Relaxed crystal structures

K2SnSb (Pbcm), relaxed in r2SCAN:
{"group": "Pbcm", "cell": {"a": 6.749, "b": 13.267, "c": 6.429}, "sites": [["K", "4d", 0.1065, 0.163, 0.25], ["K", "4d", 0.3345, 0.4889, 0.25], ["Sn", "4c", 0.5883, 0.25, 0], ["Sb", "4d", 0.1665, 0.8902, 0.25]]}

Mg2RuSn (P63/mmc), relaxed in r2SCAN:
{"group": "P6_3/mmc", "cell": {"a": 4.541, "c": 8.628}, "sites": [["Mg", "4f", "1/3", "2/3", 0.5761], ["Ru", "2c", "1/3", "2/3", 0.25], ["Sn", "2b", 0, 0, 0.25]]}

Mg2RuSn (F-43m), relaxed in r2SCAN:
{"group": "F-43m", "cell": {"a": 6.525}, "sites": [["Sn", "4a", 0, 0, 0], ["Mg", "4b", 0.5, 0.5, 0.5], ["Ru", "4c", 0.25, 0.25, 0.25], ["Mg", "4d", 0.75, 0.75, 0.75]]}

Mg2PdSn (F-43m), relaxed in r2SCAN:
{"group": "F-43m", "cell": {"a": 6.675}, "sites": [["Sn", "4a", 0, 0, 0], ["Mg", "4b", 0.5, 0.5, 0.5], ["Pd", "4c", 0.25, 0.25, 0.25], ["Mg", "4d", 0.75, 0.75, 0.75]]}
